Relaxed structures from a DFT study of the etch step (*O)2Si(OH)2 + HF(g) → (*O)SiF(OH)2 + *OH (HF breaking the Si-O back bond, with a neighbouring group of the surface as the proton's relay) on amorphous SiO2 with 4.1 OH per nm²

They can include metastable forms and reference structures, such as a clean host or a free molecule. Learned potentials proposed many of the starting structures, and made any amorphous part.

A slab (FH13O60Si29), relaxed in r2SCAN+rVV10 with the first 34 atoms held:
103
Lattice="12.0481 0 0 -0.1842 12.0409 0 0 0 25" pbc="T T F"
H 6.495 8.504 6
H 1.397 2.37 6.221
H 5.891 4.253 6.189
H 11.44 11.547 6.235
O 0.269 11.591 6.618
O 0.771 2.226 6.933
O 8.161 3.645 7.092
H 10.633 4.226 7.212
Si 6.606 3.958 7.436
Si 6.571 8.685 7.449
Si 0.771 0.764 7.654
O 7.192 10.182 7.744
H 2.94 4.14 7.884
Si 9.444 3.98 8.027
O 5.941 2.668 8.148
O 7.549 7.546 8.092
O 5.076 8.57 8.086
O 2.237 0.405 8.21
O 6.488 5.182 8.481
O 9.145 0.083 8.704
O 11.695 0.874 8.784
O 9.067 5.368 8.81
O 3.884 10.753 8.875
O 9.703 2.679 8.951
Si 7.654 6.183 8.968
Si 7.948 10.878 9.001
Si 3.326 0.06 9.347
Si 10.2 1.178 9.301
Si 4.285 9.267 9.312
O 8.806 9.659 9.647
O 2.968 8.441 9.835
O 6.863 11.426 10.101
O 5.329 9.28 10.562
O 2.308 11.819 10.685
Si 3.009 4.294 9.331
O 2.995 5.889 9.467
O 4.471 1.166 9.662
Si 5.365 2.518 9.671
O 4.383 3.751 9.986
O 1.806 3.583 10.158
O 7.318 6.426 10.532
Si 2.847 7.022 10.578
O 6.521 2.632 10.824
O 10.34 1.085 10.902
Si 9.203 9.472 11.212
O 1.408 6.79 11.297
O 10.696 9.979 11.487
O 11.728 3.26 11.554
O 4.135 7.028 11.576
Si 1.295 3.3 11.671
O 9.002 7.962 11.715
Si 7.108 11.486 11.704
O 9.044 3.173 11.78
Si 10.45 2.347 11.921
Si 4.961 8.401 11.91
Si 7.608 2.44 12.018
Si 7.655 7.086 11.962
Si 2.014 0.276 12.144
O 7.944 0.863 12.053
O 8.196 10.372 12.102
O 1.951 1.909 12.224
O 0.341 11.77 12.364
O 6.409 8.006 12.486
O 1.686 4.562 12.647
O 5.863 11.302 12.72
Si 1.174 6.109 12.757
Si 11.448 10.547 12.797
O 3.963 9.251 12.85
O 7.936 6.045 13.153
O 0.259 9.286 13.334
O 2.768 11.617 13.27
O 10.72 1.797 13.404
O 11.708 6.128 13.363
O 7.159 2.762 13.548
O 1.966 7.145 13.741
O 10.397 11.181 13.876
Si 3.37 10.271 13.959
Si 1.181 8.443 14.369
Si 5.952 11.27 14.371
Si 10.349 0.647 14.48
H 8.027 10.432 14.518
Si 8.215 6.43 14.727
O 8.784 0.896 14.82
O 9.702 7.111 14.783
O 6.233 0.734 14.922
Si 7.435 1.802 14.854
Si 11.205 6.593 14.857
O 2.289 9.488 14.888
O 7.14 10.273 14.863
O 4.575 10.676 14.939
H 7.064 8.365 15.11
O 7.115 7.424 15.337
O 0.146 7.766 15.427
O 8.357 5.103 15.61
H 7.665 4.431 15.705
O 11.28 0.748 15.788
O 11.317 5.319 15.901
O 7.41 2.722 16.186
H 11.154 1.548 16.313
H 10.423 4.038 16.34
H 0.077 5.294 16.423
H 8.261 2.805 16.641
F 10.168 3.18 16.696

A slab (FH13O60Si29), relaxed in r2SCAN+rVV10 with the first 34 atoms held:
103
Lattice="12.0481 0 0 -0.1842 12.0409 0 0 0 25" pbc="T T F"
H 6.495 8.504 6
H 1.397 2.37 6.221
H 5.891 4.253 6.189
H 11.44 11.547 6.235
O 0.269 11.591 6.618
O 0.771 2.226 6.933
O 8.161 3.645 7.092
H 10.633 4.226 7.212
Si 6.606 3.958 7.436
Si 6.571 8.685 7.449
Si 0.771 0.764 7.654
O 7.192 10.182 7.744
H 2.94 4.14 7.884
Si 9.444 3.98 8.027
O 5.941 2.668 8.148
O 7.549 7.546 8.092
O 5.076 8.57 8.086
O 2.237 0.405 8.21
O 6.488 5.182 8.481
O 9.145 0.083 8.704
O 11.695 0.874 8.784
O 9.067 5.368 8.81
O 3.884 10.753 8.875
O 9.703 2.679 8.951
Si 7.654 6.183 8.968
Si 7.948 10.878 9.001
Si 3.326 0.06 9.347
Si 10.2 1.178 9.301
Si 4.285 9.267 9.312
O 8.806 9.659 9.647
O 2.968 8.441 9.835
O 6.863 11.426 10.101
O 5.329 9.28 10.562
O 2.308 11.819 10.685
Si 3.009 4.295 9.332
O 2.995 5.89 9.468
O 4.472 1.166 9.662
Si 5.365 2.518 9.672
O 4.383 3.751 9.985
O 1.805 3.585 10.158
O 7.318 6.426 10.532
Si 2.847 7.023 10.58
O 6.52 2.633 10.826
O 10.342 1.085 10.901
Si 9.204 9.472 11.212
O 1.409 6.79 11.3
O 10.698 9.979 11.484
O 11.729 3.261 11.556
O 4.136 7.029 11.577
Si 1.296 3.301 11.672
O 9.003 7.961 11.713
Si 7.11 11.486 11.705
O 9.045 3.175 11.777
Si 10.45 2.348 11.92
Si 4.962 8.402 11.911
O 7.947 0.864 12.049
Si 7.61 2.44 12.017
Si 7.655 7.087 11.962
Si 2.015 0.278 12.143
O 8.198 10.373 12.1
O 1.953 1.91 12.223
O 0.341 11.773 12.362
O 6.411 8.007 12.486
O 1.688 4.562 12.648
O 5.867 11.305 12.724
Si 1.176 6.109 12.76
Si 11.452 10.546 12.793
O 3.965 9.253 12.851
O 7.935 6.045 13.152
O 0.268 9.286 13.324
O 2.769 11.619 13.269
O 10.717 1.797 13.404
O 11.709 6.127 13.366
O 7.168 2.76 13.55
O 1.967 7.143 13.747
O 10.402 11.177 13.875
Si 3.372 10.274 13.959
Si 1.184 8.446 14.367
Si 5.953 11.274 14.375
Si 10.353 0.643 14.477
H 8.035 10.46 14.574
Si 8.216 6.433 14.725
O 8.785 0.883 14.816
O 9.702 7.118 14.776
O 6.236 0.738 14.927
Si 7.444 1.8 14.855
Si 11.204 6.6 14.856
O 2.29 9.491 14.888
O 7.137 10.275 14.873
O 4.575 10.68 14.939
H 7.064 8.367 15.107
O 7.115 7.427 15.335
O 0.143 7.776 15.424
O 8.362 5.108 15.61
H 7.671 4.436 15.705
O 11.285 0.745 15.784
O 11.323 5.333 15.909
O 7.431 2.719 16.187
H 11.171 1.549 16.305
H 10.442 4.045 16.334
H 0.046 5.36 16.482
H 8.287 2.81 16.631
F 10.183 3.184 16.681

A slab (FH13O60Si29), relaxed in r2SCAN+rVV10 with the first 34 atoms held:
103
Lattice="12.0481 0 0 -0.1842 12.0409 0 0 0 25" pbc="T T F"
H 6.495 8.504 6
H 1.397 2.37 6.221
H 5.891 4.253 6.189
H 11.44 11.547 6.235
O 0.269 11.591 6.618
O 0.771 2.226 6.933
O 8.161 3.645 7.092
H 10.633 4.226 7.212
Si 6.606 3.958 7.436
Si 6.571 8.685 7.449
Si 0.771 0.764 7.654
O 7.192 10.182 7.744
H 2.94 4.14 7.884
Si 9.444 3.98 8.027
O 5.941 2.668 8.148
O 7.549 7.546 8.092
O 5.076 8.57 8.086
O 2.237 0.405 8.21
O 6.488 5.182 8.481
O 9.145 0.083 8.704
O 11.695 0.874 8.784
O 9.067 5.368 8.81
O 3.884 10.753 8.875
O 9.703 2.679 8.951
Si 7.654 6.183 8.968
Si 7.948 10.878 9.001
Si 3.326 0.06 9.347
Si 10.2 1.178 9.301
Si 4.285 9.267 9.312
O 8.806 9.659 9.647
O 2.968 8.441 9.835
O 6.863 11.426 10.101
O 5.329 9.28 10.562
O 2.308 11.819 10.685
Si 3.005 4.294 9.33
O 2.996 5.891 9.458
O 4.471 1.165 9.66
Si 5.363 2.518 9.671
O 4.376 3.748 9.985
O 1.796 3.598 10.16
O 7.339 6.427 10.54
Si 2.852 7.02 10.571
O 6.52 2.633 10.818
O 10.335 1.087 10.903
Si 9.209 9.483 11.212
O 1.411 6.797 11.289
O 10.695 10.015 11.479
O 11.724 3.257 11.567
O 4.143 7.018 11.566
Si 1.292 3.307 11.675
O 9.014 7.974 11.731
Si 7.104 11.482 11.702
O 9.033 3.172 11.781
Si 10.439 2.347 11.927
Si 4.962 8.396 11.906
Si 7.594 2.44 12.025
Si 7.669 7.091 11.973
Si 2.023 0.288 12.144
O 7.925 0.862 12.062
O 8.198 10.376 12.099
O 1.968 1.922 12.219
O 0.342 11.806 12.38
O 6.409 7.997 12.489
O 1.678 4.574 12.65
Si 1.174 6.122 12.747
O 5.856 11.255 12.702
O 3.94 9.237 12.83
Si 11.429 10.595 12.797
O 7.962 6.061 13.177
O 11.698 6.151 13.343
O 0.243 9.327 13.319
O 2.786 11.627 13.263
O 10.694 1.809 13.415
O 7.128 2.778 13.54
O 1.94 7.171 13.74
Si 3.378 10.271 13.943
O 10.362 11.215 13.87
Si 1.17 8.489 14.348
Si 5.961 11.235 14.352
Si 10.282 0.677 14.496
H 8.056 10.465 14.536
O 8.724 0.945 14.832
Si 8.189 6.403 14.765
O 7.167 10.258 14.847
O 6.198 0.699 14.875
Si 7.347 1.83 14.873
Si 11.271 6.599 14.855
O 9.725 6.947 14.902
O 2.28 9.516 14.876
O 4.596 10.616 14.925
H 7.107 8.392 15.1
O 7.144 7.456 15.355
O 0.122 7.838 15.413
O 8.054 5.073 15.671
O 11.207 0.743 15.814
H 8.831 4.509 15.812
O 11.637 5.336 15.87
H 10.842 4.107 16.041
F 10.183 3.392 16.13
H 7.179 3.637 16.144
O 7.184 2.67 16.22
H 11.056 1.523 16.358
H 0.152 5.561 16.616

A slab (FH13O60Si29), relaxed in r2SCAN+rVV10 with the first 34 atoms held:
103
Lattice="12.0481 0 0 -0.1842 12.0409 0 0 0 25" pbc="T T F"
H 6.495 8.504 6
H 1.397 2.37 6.221
H 5.891 4.253 6.189
H 11.44 11.547 6.235
O 0.269 11.591 6.618
O 0.771 2.226 6.933
O 8.161 3.645 7.092
H 10.633 4.226 7.212
Si 6.606 3.958 7.436
Si 6.571 8.685 7.449
Si 0.771 0.764 7.654
O 7.192 10.182 7.744
H 2.94 4.14 7.884
Si 9.444 3.98 8.027
O 5.941 2.668 8.148
O 7.549 7.546 8.092
O 5.076 8.57 8.086
O 2.237 0.405 8.21
O 6.488 5.182 8.481
O 9.145 0.083 8.704
O 11.695 0.874 8.784
O 9.067 5.368 8.81
O 3.884 10.753 8.875
O 9.703 2.679 8.951
Si 7.654 6.183 8.968
Si 7.948 10.878 9.001
Si 3.326 0.06 9.347
Si 10.2 1.178 9.301
Si 4.285 9.267 9.312
O 8.806 9.659 9.647
O 2.968 8.441 9.835
O 6.863 11.426 10.101
O 5.329 9.28 10.562
O 2.308 11.819 10.685
Si 3.014 4.296 9.331
O 3.024 5.893 9.461
O 4.471 1.161 9.657
Si 5.362 2.512 9.663
O 4.38 3.742 9.99
O 1.801 3.606 10.157
O 7.309 6.462 10.516
Si 2.859 7.021 10.571
O 6.535 2.61 10.786
O 10.35 1.096 10.901
Si 9.179 9.477 11.222
O 1.414 6.793 11.274
O 10.654 10.026 11.503
O 11.727 3.28 11.557
O 4.136 7.035 11.584
Si 1.294 3.317 11.672
O 9.004 7.967 11.746
Si 7.095 11.507 11.703
O 9.038 3.173 11.752
Si 10.448 2.363 11.92
Si 4.98 8.395 11.922
Si 7.604 2.442 11.993
Si 7.671 7.063 11.963
Si 2.001 0.29 12.135
O 7.965 0.867 12.053
O 8.139 10.35 12.113
O 1.955 1.924 12.214
O 0.317 11.812 12.359
O 6.416 7.95 12.521
O 1.691 4.581 12.648
Si 1.173 6.129 12.736
O 5.841 11.367 12.719
Si 11.404 10.612 12.807
O 4.006 9.259 12.877
O 7.992 5.904 13.021
O 11.705 6.158 13.325
O 0.22 9.354 13.345
O 2.747 11.613 13.255
O 10.733 1.809 13.399
O 7.068 2.798 13.476
O 1.934 7.186 13.727
O 10.339 11.249 13.875
Si 3.364 10.282 13.958
H 7.917 10.326 14.347
Si 1.14 8.482 14.354
Si 5.91 11.365 14.367
Si 10.267 0.715 14.489
O 9.317 4.18 14.516
Si 8.578 5.626 14.502
O 8.729 1.049 14.841
O 6.217 0.804 14.942
Si 7.362 1.954 14.86
Si 11.273 6.522 14.872
O 9.684 6.778 14.874
O 2.273 9.501 14.877
O 7.097 10.337 14.858
O 4.546 10.747 14.943
H 10.066 4.1 15.121
O 0.087 7.806 15.399
H 6.638 8.906 15.396
O 7.394 5.591 15.602
H 6.891 6.413 15.736
F 6.289 8.072 15.717
O 11.186 0.808 15.817
O 11.543 5.241 15.85
H 7.2 3.831 16.083
O 7.244 2.864 16.167
H 0.359 5.129 16.25
H 10.826 1.254 16.585

A slab (FH13O60Si29), relaxed in r2SCAN+rVV10 with the first 34 atoms held:
103
Lattice="12.0481 0 0 -0.1842 12.0409 0 0 0 25" pbc="T T F"
H 6.495 8.504 6
H 1.397 2.37 6.221
H 5.891 4.253 6.189
H 11.44 11.547 6.235
O 0.269 11.591 6.618
O 0.771 2.226 6.933
O 8.161 3.645 7.092
H 10.633 4.226 7.212
Si 6.606 3.958 7.436
Si 6.571 8.685 7.449
Si 0.771 0.764 7.654
O 7.192 10.182 7.744
H 2.94 4.14 7.884
Si 9.444 3.98 8.027
O 5.941 2.668 8.148
O 7.549 7.546 8.092
O 5.076 8.57 8.086
O 2.237 0.405 8.21
O 6.488 5.182 8.481
O 9.145 0.083 8.704
O 11.695 0.874 8.784
O 9.067 5.368 8.81
O 3.884 10.753 8.875
O 9.703 2.679 8.951
Si 7.654 6.183 8.968
Si 7.948 10.878 9.001
Si 3.326 0.06 9.347
Si 10.2 1.178 9.301
Si 4.285 9.267 9.312
O 8.806 9.659 9.647
O 2.968 8.441 9.835
O 6.863 11.426 10.101
O 5.329 9.28 10.562
O 2.308 11.819 10.685
Si 3.012 4.304 9.334
O 3.003 5.897 9.484
O 4.471 1.166 9.66
Si 5.36 2.518 9.664
O 4.385 3.752 9.985
O 1.808 3.6 10.161
O 7.267 6.501 10.484
Si 2.831 7.031 10.592
O 6.534 2.628 10.795
O 10.347 1.113 10.902
Si 9.177 9.467 11.226
O 1.383 6.8 11.295
O 11.719 3.302 11.531
O 10.66 9.986 11.523
O 4.112 7.049 11.601
Si 1.289 3.328 11.675
O 8.983 7.951 11.74
Si 7.106 11.514 11.707
O 9.045 3.224 11.774
Si 10.458 2.379 11.909
Si 7.644 7.059 11.939
Si 4.976 8.398 11.929
O 8.001 0.88 12.01
Si 7.612 2.44 11.989
Si 1.996 0.288 12.136
O 8.142 10.35 12.104
O 1.929 1.924 12.214
O 0.315 11.794 12.348
O 6.401 7.914 12.547
H 8.557 5.135 12.631
O 1.654 4.592 12.654
O 5.872 11.428 12.748
Si 1.137 6.141 12.769
Si 11.421 10.584 12.819
O 7.913 5.797 12.921
O 4.04 9.289 12.888
O 2.749 11.625 13.257
O 10.72 1.854 13.399
O 11.669 6.177 13.385
O 0.24 9.347 13.381
O 7.151 2.805 13.493
O 1.942 7.189 13.725
O 10.355 11.245 13.871
Si 3.389 10.307 13.971
Si 1.172 8.477 14.394
Si 5.95 11.4 14.406
Si 10.321 0.713 14.476
H 8.019 10.549 14.504
H 7.487 5.582 14.59
O 8.767 0.991 14.811
Si 7.439 1.945 14.876
Si 11.241 6.563 14.933
O 2.313 9.504 14.886
O 7.144 10.395 14.881
O 4.569 10.789 14.949
O 6.248 0.853 14.987
O 9.707 7.065 15.003
O 0.151 7.796 15.451
O 7.548 5.617 15.565
O 11.281 0.784 15.767
O 11.466 5.218 15.807
H 7.447 8.866 15.88
H 7.466 3.902 16.006
O 7.515 2.933 16.122
Si 8.507 6.826 16.087
H 11.324 1.598 16.273
O 7.756 8.173 16.483
H 11.144 5.238 16.714
F 9.176 6.276 17.417

A slab (FH13O60Si29), relaxed in r2SCAN+rVV10 with the first 34 atoms held:
103
Lattice="12.0481 0 0 -0.1842 12.0409 0 0 0 25" pbc="T T F"
H 6.495 8.504 6
H 1.397 2.37 6.221
H 5.891 4.253 6.189
H 11.44 11.547 6.235
O 0.269 11.591 6.618
O 0.771 2.226 6.933
O 8.161 3.645 7.092
H 10.633 4.226 7.212
Si 6.606 3.958 7.436
Si 6.571 8.685 7.449
Si 0.771 0.764 7.654
O 7.192 10.182 7.744
H 2.94 4.14 7.884
Si 9.444 3.98 8.027
O 5.941 2.668 8.148
O 7.549 7.546 8.092
O 5.076 8.57 8.086
O 2.237 0.405 8.21
O 6.488 5.182 8.481
O 9.145 0.083 8.704
O 11.695 0.874 8.784
O 9.067 5.368 8.81
O 3.884 10.753 8.875
O 9.703 2.679 8.951
Si 7.654 6.183 8.968
Si 7.948 10.878 9.001
Si 3.326 0.06 9.347
Si 10.2 1.178 9.301
Si 4.285 9.267 9.312
O 8.806 9.659 9.647
O 2.968 8.441 9.835
O 6.863 11.426 10.101
O 5.329 9.28 10.562
O 2.308 11.819 10.685
Si 3.015 4.3 9.332
O 3.007 5.894 9.482
O 4.471 1.165 9.659
Si 5.361 2.515 9.663
O 4.388 3.751 9.987
O 1.81 3.586 10.149
O 7.281 6.486 10.494
Si 2.833 7.029 10.588
O 6.538 2.62 10.792
O 10.348 1.116 10.902
Si 9.177 9.467 11.225
O 1.381 6.794 11.284
O 11.727 3.308 11.535
O 10.659 9.987 11.523
O 4.111 7.05 11.6
Si 1.299 3.323 11.667
O 8.985 7.952 11.743
Si 7.099 11.508 11.709
O 9.046 3.222 11.77
Si 10.464 2.385 11.906
Si 7.64 7.068 11.946
Si 4.969 8.403 11.931
O 7.997 0.872 12.03
Si 7.617 2.435 11.985
Si 1.991 0.282 12.136
O 8.139 10.346 12.103
O 1.927 1.917 12.212
O 0.31 11.788 12.351
O 6.396 7.925 12.539
O 1.696 4.586 12.633
H 8.546 5.164 12.708
O 5.859 11.412 12.737
Si 1.161 6.13 12.759
Si 11.408 10.586 12.827
O 4.028 9.29 12.888
O 7.902 5.836 12.969
O 2.739 11.621 13.258
O 10.718 1.865 13.399
O 11.709 6.126 13.408
O 0.207 9.343 13.409
O 7.156 2.811 13.489
O 1.95 7.198 13.706
O 10.331 11.257 13.861
Si 3.38 10.307 13.976
Si 1.163 8.468 14.393
H 7.966 10.369 14.416
Si 5.953 11.374 14.4
Si 10.33 0.722 14.48
H 7.384 5.729 14.612
O 8.799 1.057 14.875
Si 7.43 1.933 14.86
O 2.299 9.502 14.883
O 7.131 10.394 14.892
O 4.553 10.803 14.949
O 6.249 0.844 14.959
Si 11.404 6.396 15.013
O 9.822 6.635 15.25
O 0.169 7.752 15.455
O 7.361 5.645 15.588
O 11.331 0.775 15.742
O 11.906 5.101 15.84
H 7.129 3.876 15.895
O 7.451 2.973 16.093
H 11.516 1.616 16.164
Si 8.737 6.084 16.325
H 11.29 4.804 16.526
H 8.881 3.983 17.035
O 9.375 4.813 17.122
F 8.452 7.227 17.361

A slab (FH13O60Si29), relaxed in r2SCAN+rVV10 with the first 34 atoms held:
103
Lattice="12.0481 0 0 -0.1842 12.0409 0 0 0 25" pbc="T T F"
H 6.495 8.504 6
H 1.397 2.37 6.221
H 5.891 4.253 6.189
H 11.44 11.547 6.235
O 0.269 11.591 6.618
O 0.771 2.226 6.933
O 8.161 3.645 7.092
H 10.633 4.226 7.212
Si 6.606 3.958 7.436
Si 6.571 8.685 7.449
Si 0.771 0.764 7.654
O 7.192 10.182 7.744
H 2.94 4.14 7.884
Si 9.444 3.98 8.027
O 5.941 2.668 8.148
O 7.549 7.546 8.092
O 5.076 8.57 8.086
O 2.237 0.405 8.21
O 6.488 5.182 8.481
O 9.145 0.083 8.704
O 11.695 0.874 8.784
O 9.067 5.368 8.81
O 3.884 10.753 8.875
O 9.703 2.679 8.951
Si 7.654 6.183 8.968
Si 7.948 10.878 9.001
Si 3.326 0.06 9.347
Si 10.2 1.178 9.301
Si 4.285 9.267 9.312
O 8.806 9.659 9.647
O 2.968 8.441 9.835
O 6.863 11.426 10.101
O 5.329 9.28 10.562
O 2.308 11.819 10.685
Si 3.014 4.293 9.331
O 3.001 5.887 9.48
O 4.471 1.164 9.659
Si 5.362 2.514 9.663
O 4.387 3.748 9.989
O 1.807 3.57 10.138
O 7.272 6.486 10.492
Si 2.834 7.026 10.581
O 6.545 2.622 10.782
O 10.345 1.116 10.903
Si 9.171 9.468 11.226
O 1.382 6.796 11.28
O 11.732 3.303 11.544
O 10.648 9.998 11.533
O 4.112 7.044 11.595
Si 1.305 3.312 11.66
O 8.993 7.945 11.726
Si 7.095 11.503 11.717
O 9.048 3.217 11.782
Si 10.467 2.377 11.919
Si 7.654 7.06 11.941
Si 4.975 8.395 11.925
O 7.98 0.874 12.043
Si 7.611 2.439 11.989
Si 1.987 0.276 12.134
O 8.118 10.326 12.1
O 1.933 1.911 12.212
O 0.31 11.781 12.349
O 6.4 7.911 12.541
O 1.729 4.58 12.611
H 8.54 5.119 12.635
Si 1.175 6.112 12.746
O 5.852 11.399 12.748
Si 11.386 10.603 12.84
O 7.948 5.82 12.946
O 4.037 9.271 12.897
O 2.736 11.61 13.252
O 10.73 1.855 13.407
O 11.727 6.068 13.409
O 0.176 9.351 13.432
O 7.119 2.855 13.472
O 1.934 7.199 13.702
O 10.327 11.283 13.872
Si 3.381 10.301 13.968
Si 1.147 8.473 14.387
Si 5.939 11.427 14.411
Si 10.273 0.735 14.494
H 7.248 5.591 14.609
H 7.497 9.781 14.588
F 8.309 8.065 14.788
O 8.757 1.146 14.851
Si 7.379 2.005 14.868
O 2.296 9.494 14.878
O 4.546 10.808 14.945
O 6.203 0.898 14.955
Si 11.557 6.293 15.035
O 7.206 10.614 14.969
O 10.002 6.239 15.409
O 0.164 7.739 15.464
O 7.375 5.756 15.562
O 0.3 5.069 15.744
O 11.225 0.783 15.799
Si 8.565 6.839 15.783
H 7.318 3.962 16.009
O 7.345 2.998 16.121
H 11.176 1.559 16.361
H 0.707 5.222 16.599
O 8.609 7.345 17.308
H 7.838 7.766 17.69

A slab (FH13O60Si29), relaxed in r2SCAN+rVV10 with the first 34 atoms held:
103
Lattice="12.0481 0 0 -0.1842 12.0409 0 0 0 25" pbc="T T F"
H 6.495 8.504 6
H 1.397 2.37 6.221
H 5.891 4.253 6.189
H 11.44 11.547 6.235
O 0.269 11.591 6.618
O 0.771 2.226 6.933
O 8.161 3.645 7.092
H 10.633 4.226 7.212
Si 6.606 3.958 7.436
Si 6.571 8.685 7.449
Si 0.771 0.764 7.654
O 7.192 10.182 7.744
H 2.94 4.14 7.884
Si 9.444 3.98 8.027
O 5.941 2.668 8.148
O 7.549 7.546 8.092
O 5.076 8.57 8.086
O 2.237 0.405 8.21
O 6.488 5.182 8.481
O 9.145 0.083 8.704
O 11.695 0.874 8.784
O 9.067 5.368 8.81
O 3.884 10.753 8.875
O 9.703 2.679 8.951
Si 7.654 6.183 8.968
Si 7.948 10.878 9.001
Si 3.326 0.06 9.347
Si 10.2 1.178 9.301
Si 4.285 9.267 9.312
O 8.806 9.659 9.647
O 2.968 8.441 9.835
O 6.863 11.426 10.101
O 5.329 9.28 10.562
O 2.308 11.819 10.685
Si 3.011 4.298 9.334
O 3.002 5.894 9.467
O 4.471 1.166 9.66
Si 5.367 2.517 9.674
O 4.384 3.75 9.985
O 1.807 3.606 10.172
O 7.274 6.431 10.52
Si 2.842 7.023 10.579
O 6.516 2.627 10.834
O 10.343 1.083 10.9
Si 9.194 9.446 11.216
O 1.404 6.797 11.297
O 11.709 3.275 11.536
O 10.694 9.919 11.517
O 4.128 7.036 11.582
Si 1.274 3.318 11.677
O 8.963 7.928 11.691
Si 7.115 11.488 11.701
O 9.04 3.175 11.775
Si 10.445 2.35 11.912
Si 4.942 8.414 11.91
O 7.962 0.861 12.039
Si 7.608 2.434 12.027
Si 7.614 7.077 11.952
Si 1.996 0.282 12.137
O 8.19 10.358 12.1
O 1.917 1.915 12.219
O 0.33 11.75 12.344
O 6.384 8.01 12.515
O 1.627 4.58 12.669
O 5.865 11.322 12.713
Si 1.162 6.144 12.77
O 3.951 9.279 12.839
Si 11.455 10.521 12.808
O 7.792 5.983 13.124
O 2.753 11.641 13.276
O 10.731 1.804 13.397
O 11.696 6.238 13.373
O 0.31 9.297 13.358
O 7.183 2.755 13.56
O 2.006 7.159 13.732
O 10.405 11.172 13.88
Si 3.379 10.303 13.957
Si 1.244 8.452 14.39
H 8.016 10.387 14.443
Si 5.966 11.285 14.363
Si 10.339 0.651 14.455
O 9.84 7.806 14.476
F 5.709 5.568 14.636
Si 7.198 6.068 14.641
O 8.774 0.852 14.78
Si 11.101 6.873 14.77
O 7.139 10.251 14.823
O 6.253 0.727 14.946
Si 7.448 1.81 14.891
O 2.331 9.51 14.913
O 4.59 10.69 14.93
H 9.011 7.805 14.995
H 6.961 8.38 14.96
O 7.328 7.546 15.3
O 0.232 7.779 15.466
O 8.037 5.107 15.626
O 11.295 0.915 15.734
H 8.997 5.264 15.743
O 10.648 5.669 15.783
H 11.282 4.994 16.038
H 7.615 3.618 16.149
O 7.457 2.656 16.239
H 11.282 0.29 16.46

A slab (FH13O60Si29), relaxed in r2SCAN+rVV10 with the first 34 atoms held:
103
Lattice="12.0481 0 0 -0.1842 12.0409 0 0 0 25" pbc="T T F"
H 6.495 8.504 6
H 1.397 2.37 6.221
H 5.891 4.253 6.189
H 11.44 11.547 6.235
O 0.269 11.591 6.618
O 0.771 2.226 6.933
O 8.161 3.645 7.092
H 10.633 4.226 7.212
Si 6.606 3.958 7.436
Si 6.571 8.685 7.449
Si 0.771 0.764 7.654
O 7.192 10.182 7.744
H 2.94 4.14 7.884
Si 9.444 3.98 8.027
O 5.941 2.668 8.148
O 7.549 7.546 8.092
O 5.076 8.57 8.086
O 2.237 0.405 8.21
O 6.488 5.182 8.481
O 9.145 0.083 8.704
O 11.695 0.874 8.784
O 9.067 5.368 8.81
O 3.884 10.753 8.875
O 9.703 2.679 8.951
Si 7.654 6.183 8.968
Si 7.948 10.878 9.001
Si 3.326 0.06 9.347
Si 10.2 1.178 9.301
Si 4.285 9.267 9.312
O 8.806 9.659 9.647
O 2.968 8.441 9.835
O 6.863 11.426 10.101
O 5.329 9.28 10.562
O 2.308 11.819 10.685
Si 3.007 4.298 9.335
O 2.999 5.894 9.47
O 4.472 1.165 9.661
Si 5.365 2.518 9.672
O 4.38 3.749 9.985
O 1.803 3.606 10.175
O 7.272 6.425 10.521
Si 2.842 7.024 10.582
O 6.519 2.633 10.827
O 10.341 1.077 10.9
Si 9.196 9.447 11.216
O 1.405 6.798 11.303
O 11.711 3.262 11.549
O 10.698 9.913 11.516
O 4.129 7.037 11.583
Si 1.275 3.315 11.681
O 8.961 7.927 11.679
Si 7.116 11.488 11.702
O 9.046 3.171 11.779
Si 10.445 2.337 11.921
Si 7.614 7.079 11.95
Si 4.943 8.415 11.91
O 7.956 0.865 12.038
Si 7.608 2.439 12.02
Si 2 0.282 12.138
O 8.195 10.362 12.099
O 1.925 1.914 12.222
O 0.333 11.75 12.34
O 6.386 8.012 12.514
O 1.627 4.578 12.671
O 5.868 11.324 12.717
Si 1.161 6.142 12.774
O 3.956 9.28 12.843
Si 11.463 10.517 12.804
O 7.793 5.99 13.13
O 0.326 9.295 13.348
O 2.756 11.639 13.276
O 10.723 1.781 13.404
O 11.691 6.241 13.367
O 7.173 2.768 13.55
O 2.004 7.152 13.743
O 10.418 11.165 13.879
Si 3.382 10.304 13.959
O 9.841 7.816 14.404
Si 1.251 8.455 14.391
Si 5.963 11.298 14.367
Si 10.321 0.626 14.464
H 8.026 10.43 14.501
Si 7.208 6.097 14.648
F 5.717 5.597 14.659
O 8.755 0.854 14.769
Si 11.1 6.896 14.752
O 7.137 10.273 14.841
O 6.236 0.747 14.942
Si 7.438 1.822 14.877
O 2.341 9.505 14.917
O 4.591 10.696 14.933
H 9.038 7.855 14.958
H 6.976 8.411 14.966
O 7.347 7.576 15.299
O 0.228 7.789 15.464
O 8.044 5.134 15.638
O 11.219 0.738 15.804
H 8.999 5.296 15.772
O 10.661 5.707 15.795
H 7.624 3.638 16.124
O 7.487 2.673 16.223
H 10.942 1.36 16.478
H 11.258 5.514 16.521
